Relaxed crystal structures

YbSe2 (P4/nmm), relaxed in r2SCAN:
{"group": "P4/nmm", "origin": 2, "cell": {"a": 3.977, "c": 8.625}, "sites": [["Yb", "2c", 0.25, 0.25, 0.2897], ["Se", "2a", 0.75, 0.25, 0], ["Se", "2c", 0.25, 0.25, 0.6331]]}

YbSe2 (I4/mcm), relaxed in r2SCAN:
{"group": "I4/mcm", "cell": {"a": 6.222, "c": 7.253}, "sites": [["Yb", "4a", 0, 0, 0.25], ["Se", "8h", 0.1417, 0.6417, 0]]}

CaSe2 (P4/nmm), relaxed in r2SCAN:
{"group": "P4/nmm", "origin": 2, "cell": {"a": 3.989, "c": 9.062}, "sites": [["Ca", "2c", 0.25, 0.25, 0.2953], ["Se", "2a", 0.75, 0.25, 0], ["Se", "2c", 0.25, 0.25, 0.6328]]}

CaSe2 (I4/mcm), relaxed in r2SCAN:
{"group": "I4/mcm", "cell": {"a": 6.262, "c": 7.517}, "sites": [["Ca", "4a", 0, 0, 0.25], ["Se", "8h", 0.1355, 0.6355, 0]]}
